Relaxed structures from a DFT study of acac adsorbed on Al-terminated RuAl(100)

They can include metastable forms and reference structures, such as a clean host or a free molecule. Learned potentials proposed many of the starting structures, and made any amorphous part.

A slab (Al48C5H7O2Ru36), relaxed in rev-vdW-DF2 with the first 48 atoms held:
98
Lattice="10.7907 0 0 -4.1503 9.9606 0 0 0 27.5" pbc="T T F"
Al 0 0 6
Al 4.15 0.83 6
Al 8.3 1.66 6
Al 1.66 2.49 6
Al 5.81 3.32 6
Al -0.83 4.15 6
Al 3.32 4.98 6
Al 7.471 5.81 6
Al 0.83 6.64 6
Al 4.98 7.471 6
Al -1.66 8.3 6
Al 2.49 9.131 6
Ru 2.075 0.415 7.496
Ru 6.225 1.245 7.496
Ru -0.415 2.075 7.496
Ru 3.735 2.905 7.496
Ru 7.886 3.735 7.496
Ru 1.245 4.565 7.496
Ru 5.395 5.395 7.496
Ru -1.245 6.225 7.496
Ru 2.905 7.056 7.496
Ru 7.055 7.886 7.496
Ru 0.415 8.716 7.496
Ru 4.565 9.546 7.496
Al 0 0 8.993
Al 4.15 0.83 8.993
Al 8.3 1.66 8.993
Al 1.66 2.49 8.993
Al 5.81 3.32 8.993
Al -0.83 4.15 8.993
Al 3.32 4.98 8.993
Al 7.471 5.81 8.993
Al 0.83 6.64 8.993
Al 4.98 7.471 8.993
Al -1.66 8.3 8.993
Al 2.49 9.131 8.993
Ru 2.075 0.415 10.489
Ru 6.225 1.245 10.489
Ru -0.415 2.075 10.489
Ru 3.735 2.905 10.489
Ru 7.886 3.735 10.489
Ru 1.245 4.565 10.489
Ru 5.395 5.395 10.489
Ru -1.245 6.225 10.489
Ru 2.905 7.056 10.489
Ru 7.055 7.886 10.489
Ru 0.415 8.716 10.489
Ru 4.565 9.546 10.489
Al 4.149 0.834 11.961
Al 8.304 1.67 11.972
Al 1.656 2.494 11.971
Al 5.818 3.328 11.972
Al -0.828 4.15 11.988
Al 3.318 4.98 11.976
Al 7.469 5.813 11.989
Al 0.822 6.631 11.972
Al 4.985 7.468 11.971
Al -1.666 8.289 11.972
Al 2.494 9.131 11.961
Al -4.15 9.958 11.976
Ru 2.08 0.411 13.52
Ru 6.224 1.243 13.518
Ru -0.414 2.087 13.542
Ru 3.74 2.903 13.52
Ru 7.9 3.757 13.539
Ru 5.406 5.401 13.542
Ru -1.258 6.205 13.544
Ru 2.899 7.058 13.52
Ru 0.421 8.724 13.503
Ru 4.561 9.549 13.52
Ru 1.23 4.56 13.551
Ru 7.056 7.869 13.551
Al -0.001 0 14.785
Al 4.152 0.83 14.793
Al 8.297 1.679 14.781
Al 1.664 2.485 14.79
Al 5.829 3.324 14.781
Al 3.321 4.98 14.785
Al 0.81 6.65 14.774
Al 4.974 7.472 14.79
Al -1.644 8.286 14.774
Al 2.489 9.132 14.793
Al -0.846 4.148 14.969
Al 7.475 5.795 14.97
O -0.865 4.166 16.805
O 7.502 5.785 16.806
H 1.503 4.748 17.836
C -0.617 4.888 17.841
C 8.076 6.29 17.842
H 7.138 8.197 17.836
C -1.453 5.908 18.326
C 0.672 4.576 18.545
C 7.296 7.363 18.545
H 0.701 3.506 18.803
H 6.296 6.982 18.804
H -1.11 6.42 19.225
H 0.83 5.179 19.447
H -2.997 7.739 19.447

A slab (Al48C5H7O2Ru36), relaxed in rev-vdW-DF2 with the first 48 atoms held:
98
Lattice="10.7907 0 0 -4.1503 9.9606 0 0 0 27.5" pbc="T T F"
Al 0 0 6
Al 4.15 0.83 6
Al 8.3 1.66 6
Al 1.66 2.49 6
Al 5.81 3.32 6
Al -0.83 4.15 6
Al 3.32 4.98 6
Al 7.471 5.81 6
Al 0.83 6.64 6
Al 4.98 7.471 6
Al -1.66 8.3 6
Al 2.49 9.131 6
Ru 2.075 0.415 7.496
Ru 6.225 1.245 7.496
Ru -0.415 2.075 7.496
Ru 3.735 2.905 7.496
Ru 7.886 3.735 7.496
Ru 1.245 4.565 7.496
Ru 5.395 5.395 7.496
Ru -1.245 6.225 7.496
Ru 2.905 7.056 7.496
Ru 7.055 7.886 7.496
Ru 0.415 8.716 7.496
Ru 4.565 9.546 7.496
Al 0 0 8.993
Al 4.15 0.83 8.993
Al 8.3 1.66 8.993
Al 1.66 2.49 8.993
Al 5.81 3.32 8.993
Al -0.83 4.15 8.993
Al 3.32 4.98 8.993
Al 7.471 5.81 8.993
Al 0.83 6.64 8.993
Al 4.98 7.471 8.993
Al -1.66 8.3 8.993
Al 2.49 9.131 8.993
Ru 2.075 0.415 10.489
Ru 6.225 1.245 10.489
Ru -0.415 2.075 10.489
Ru 3.735 2.905 10.489
Ru 7.886 3.735 10.489
Ru 1.245 4.565 10.489
Ru 5.395 5.395 10.489
Ru -1.245 6.225 10.489
Ru 2.905 7.056 10.489
Ru 7.055 7.886 10.489
Ru 0.415 8.716 10.489
Ru 4.565 9.546 10.489
Al 4.153 0.837 11.969
Al 8.301 1.666 11.972
Al 1.669 2.494 11.971
Al 5.811 3.324 11.988
Al -0.836 4.148 11.973
Al 3.328 4.98 11.973
Al 7.468 5.809 11.988
Al 0.821 6.636 11.967
Al 4.984 7.463 11.973
Al -1.665 8.295 11.969
Al 2.49 9.14 11.967
Al 6.641 9.951 11.97
Ru 2.076 0.414 13.516
Ru 6.224 1.263 13.536
Ru -0.404 2.068 13.527
Ru 3.756 2.911 13.546
Ru 7.869 3.746 13.539
Ru 1.245 4.565 13.524
Ru 5.411 5.384 13.546
Ru -1.262 6.22 13.538
Ru 2.89 7.065 13.513
Ru 7.058 7.865 13.545
Ru 0.414 8.716 13.515
Ru 4.565 9.546 13.523
Al 4.152 0.828 14.786
Al 8.301 1.676 14.783
Al 1.679 2.494 14.791
Al -0.845 4.143 14.784
Al 3.331 4.998 14.778
Al 0.812 6.637 14.789
Al 4.967 7.455 14.777
Al -1.658 8.3 14.787
Al 2.487 9.149 14.788
Al 6.644 9.942 14.791
Al 5.83 3.327 14.967
Al 7.47 5.791 14.967
O 5.842 3.335 16.804
O 7.445 5.767 16.804
C 5.343 3.899 17.848
C 6.714 6.016 17.834
H 6.825 8.139 17.808
H 3.458 2.915 17.879
C 5.707 5.169 18.325
C 7.004 7.317 18.526
C 4.301 3.096 18.572
H 4.711 2.107 18.827
H -2.719 7.363 18.791
H 5.194 5.507 19.225
H 6.392 7.476 19.422
H 3.929 3.587 19.479

A slab (Al48C5H7O2Ru36), relaxed in rev-vdW-DF2 with the first 48 atoms held:
98
Lattice="10.7907 0 0 -4.1503 9.9606 0 0 0 27.5" pbc="T T F"
Al 0 0 6
Al 4.15 0.83 6
Al 8.3 1.66 6
Al 1.66 2.49 6
Al 5.81 3.32 6
Al -0.83 4.15 6
Al 3.32 4.98 6
Al 7.471 5.81 6
Al 0.83 6.64 6
Al 4.98 7.471 6
Al -1.66 8.3 6
Al 2.49 9.131 6
Ru 2.075 0.415 7.496
Ru 6.225 1.245 7.496
Ru -0.415 2.075 7.496
Ru 3.735 2.905 7.496
Ru 7.886 3.735 7.496
Ru 1.245 4.565 7.496
Ru 5.395 5.395 7.496
Ru -1.245 6.225 7.496
Ru 2.905 7.056 7.496
Ru 7.055 7.886 7.496
Ru 0.415 8.716 7.496
Ru 4.565 9.546 7.496
Al 0 0 8.993
Al 4.15 0.83 8.993
Al 8.3 1.66 8.993
Al 1.66 2.49 8.993
Al 5.81 3.32 8.993
Al -0.83 4.15 8.993
Al 3.32 4.98 8.993
Al 7.471 5.81 8.993
Al 0.83 6.64 8.993
Al 4.98 7.471 8.993
Al -1.66 8.3 8.993
Al 2.49 9.131 8.993
Ru 2.075 0.415 10.489
Ru 6.225 1.245 10.489
Ru -0.415 2.075 10.489
Ru 3.735 2.905 10.489
Ru 7.886 3.735 10.489
Ru 1.245 4.565 10.489
Ru 5.395 5.395 10.489
Ru -1.245 6.225 10.489
Ru 2.905 7.056 10.489
Ru 7.055 7.886 10.489
Ru 0.415 8.716 10.489
Ru 4.565 9.546 10.489
Al -0.001 0.002 11.976
Al 4.146 0.83 11.961
Al 8.306 1.671 11.972
Al 1.655 2.492 11.971
Al 5.819 3.33 11.972
Al -0.829 4.148 11.988
Al 3.323 4.981 11.976
Al 7.468 5.811 11.989
Al 0.822 6.633 11.972
Al 4.984 7.467 11.971
Al -1.664 8.291 11.972
Al 2.492 9.127 11.961
Ru 2.079 0.412 13.52
Ru 6.22 1.236 13.504
Ru 3.741 2.902 13.52
Ru 7.899 3.755 13.544
Ru 1.234 4.56 13.542
Ru -1.259 6.204 13.539
Ru 2.901 7.058 13.52
Ru 7.055 7.874 13.542
Ru 0.416 8.717 13.518
Ru 4.56 9.55 13.52
Ru -0.416 2.091 13.551
Ru 5.41 5.401 13.551
Al 0.001 0 14.785
Al 4.151 0.829 14.793
Al 8.284 1.675 14.775
Al 1.667 2.488 14.79
Al 5.83 3.311 14.774
Al 3.319 4.981 14.785
Al 0.812 6.636 14.781
Al 4.976 7.476 14.79
Al -1.657 8.282 14.781
Al 2.489 9.131 14.793
Al -0.834 4.167 14.97
Al 7.487 5.813 14.969
O -0.853 4.18 16.806
O 7.509 5.792 16.805
H -0.466 1.78 17.85
C -1.422 3.678 17.846
C 7.263 5.068 17.841
H 5.142 5.194 17.826
C 8.104 4.054 18.328
C 5.969 5.37 18.539
C -0.633 2.615 18.555
H 0.363 3.007 18.813
H 5.931 6.44 18.799
H 7.764 3.543 19.229
H 5.811 4.765 19.439
H 9.662 2.239 19.457

A slab (Al48C5H7O2Ru36), relaxed in rev-vdW-DF2 with the first 48 atoms held:
98
Lattice="10.7907 0 0 -4.1503 9.9606 0 0 0 27.5" pbc="T T F"
Al 0 0 6
Al 4.15 0.83 6
Al 8.3 1.66 6
Al 1.66 2.49 6
Al 5.81 3.32 6
Al -0.83 4.15 6
Al 3.32 4.98 6
Al 7.471 5.81 6
Al 0.83 6.64 6
Al 4.98 7.471 6
Al -1.66 8.3 6
Al 2.49 9.131 6
Ru 2.075 0.415 7.496
Ru 6.225 1.245 7.496
Ru -0.415 2.075 7.496
Ru 3.735 2.905 7.496
Ru 7.886 3.735 7.496
Ru 1.245 4.565 7.496
Ru 5.395 5.395 7.496
Ru -1.245 6.225 7.496
Ru 2.905 7.056 7.496
Ru 7.055 7.886 7.496
Ru 0.415 8.716 7.496
Ru 4.565 9.546 7.496
Al 0 0 8.993
Al 4.15 0.83 8.993
Al 8.3 1.66 8.993
Al 1.66 2.49 8.993
Al 5.81 3.32 8.993
Al -0.83 4.15 8.993
Al 3.32 4.98 8.993
Al 7.471 5.81 8.993
Al 0.83 6.64 8.993
Al 4.98 7.471 8.993
Al -1.66 8.3 8.993
Al 2.49 9.131 8.993
Ru 2.075 0.415 10.489
Ru 6.225 1.245 10.489
Ru -0.415 2.075 10.489
Ru 3.735 2.905 10.489
Ru 7.886 3.735 10.489
Ru 1.245 4.565 10.489
Ru 5.395 5.395 10.489
Ru -1.245 6.225 10.489
Ru 2.905 7.056 10.489
Ru 7.055 7.886 10.489
Ru 0.415 8.716 10.489
Ru 4.565 9.546 10.489
Al 4.153 0.839 11.986
Al 8.291 1.655 11.974
Al 1.671 2.488 11.968
Al 5.808 3.317 11.989
Al -0.838 4.158 11.968
Al 3.34 4.956 11.982
Al 7.47 5.809 11.986
Al 0.81 6.653 11.985
Al 5.013 7.467 11.976
Al -1.662 8.297 11.98
Al 2.472 9.153 11.977
Al 6.636 9.953 11.97
Ru 2.93 7.057 13.417
Ru 2.069 0.421 13.524
Ru -0.416 2.075 13.506
Ru 7.888 3.731 13.533
Ru 1.258 4.588 13.478
Ru 7.044 7.881 13.54
Ru 0.422 8.707 13.542
Ru 4.541 9.516 13.52
Ru 6.225 1.228 13.562
Ru 3.73 2.927 13.567
Ru 5.368 5.412 13.567
Ru -1.226 6.229 13.551
Al 4.144 0.824 14.803
Al 8.309 1.635 14.786
Al 1.648 2.524 14.783
Al 5.808 3.331 14.81
Al -0.796 4.156 14.783
Al 7.467 5.811 14.799
Al -1.66 8.301 14.799
Al 6.617 9.952 14.776
Al 2.483 9.054 14.91
Al 3.281 5.032 14.987
Al 0.894 6.643 14.96
Al 4.969 7.46 14.974
O 2.892 5.53 16.64
O 4.753 7.763 16.74
C 1.856 6.5 16.818
C 2.37 7.867 17.154
C 3.669 8.357 17.23
H 8.728 0.349 17.371
H 0.462 5.043 17.626
H 1.63 8.502 17.656
C 0.915 6.006 17.92
C 3.963 9.626 17.987
H 0.099 6.721 18.116
H 7.206 0.186 18.319
H 1.471 5.838 18.86
H 4.571 9.372 18.871

A slab (Al48C5H7O2Ru36), relaxed in rev-vdW-DF2 with the first 48 atoms held:
98
Lattice="10.7907 0 0 -4.1503 9.9606 0 0 0 27.5" pbc="T T F"
Al 0 0 6
Al 4.15 0.83 6
Al 8.3 1.66 6
Al 1.66 2.49 6
Al 5.81 3.32 6
Al -0.83 4.15 6
Al 3.32 4.98 6
Al 7.471 5.81 6
Al 0.83 6.64 6
Al 4.98 7.471 6
Al -1.66 8.3 6
Al 2.49 9.131 6
Ru 2.075 0.415 7.496
Ru 6.225 1.245 7.496
Ru -0.415 2.075 7.496
Ru 3.735 2.905 7.496
Ru 7.886 3.735 7.496
Ru 1.245 4.565 7.496
Ru 5.395 5.395 7.496
Ru -1.245 6.225 7.496
Ru 2.905 7.056 7.496
Ru 7.055 7.886 7.496
Ru 0.415 8.716 7.496
Ru 4.565 9.546 7.496
Al 0 0 8.993
Al 4.15 0.83 8.993
Al 8.3 1.66 8.993
Al 1.66 2.49 8.993
Al 5.81 3.32 8.993
Al -0.83 4.15 8.993
Al 3.32 4.98 8.993
Al 7.471 5.81 8.993
Al 0.83 6.64 8.993
Al 4.98 7.471 8.993
Al -1.66 8.3 8.993
Al 2.49 9.131 8.993
Ru 2.075 0.415 10.489
Ru 6.225 1.245 10.489
Ru -0.415 2.075 10.489
Ru 3.735 2.905 10.489
Ru 7.886 3.735 10.489
Ru 1.245 4.565 10.489
Ru 5.395 5.395 10.489
Ru -1.245 6.225 10.489
Ru 2.905 7.056 10.489
Ru 7.055 7.886 10.489
Ru 0.415 8.716 10.489
Ru 4.565 9.546 10.489
Al 0.005 0.004 11.972
Al 4.151 0.82 11.974
Al 8.304 1.668 11.975
Al 1.655 2.474 11.984
Al 5.826 3.327 11.979
Al -0.853 4.142 11.979
Al 3.346 4.99 11.98
Al 7.463 5.804 11.985
Al 0.824 6.673 11.975
Al 4.972 7.46 11.979
Al -1.661 8.305 11.98
Al 2.489 9.118 11.977
Ru 1.246 4.595 13.419
Ru 2.072 0.437 13.547
Ru 6.236 1.24 13.525
Ru -0.4 2.091 13.53
Ru 3.722 2.912 13.486
Ru -1.226 6.209 13.528
Ru 7.047 7.889 13.524
Ru 0.417 8.704 13.54
Ru 4.565 9.542 13.518
Ru 7.903 3.737 13.563
Ru 5.373 5.386 13.565
Ru 2.881 7.015 13.56
Al 0 0.018 14.797
Al 4.148 0.846 14.784
Al 8.325 1.66 14.8
Al 5.788 3.31 14.791
Al 7.478 5.816 14.79
Al 4.958 7.463 14.801
Al -1.657 8.297 14.781
Al 2.489 9.106 14.794
Al -0.752 4.146 14.908
Al 1.66 2.557 14.958
Al 3.271 4.937 14.993
Al 0.833 6.632 14.978
O 2.772 4.548 16.647
O 0.539 6.413 16.744
C 1.798 3.514 16.818
C 0.432 4.029 17.154
C -0.058 5.328 17.231
H -2.011 6.239 17.364
H 3.249 2.112 17.622
H -0.205 3.288 17.653
C 2.287 2.565 17.916
C -1.332 5.621 17.98
H 1.569 1.751 18.106
H -1.856 4.713 18.305
H 2.454 3.116 18.86
H -1.082 6.224 18.868
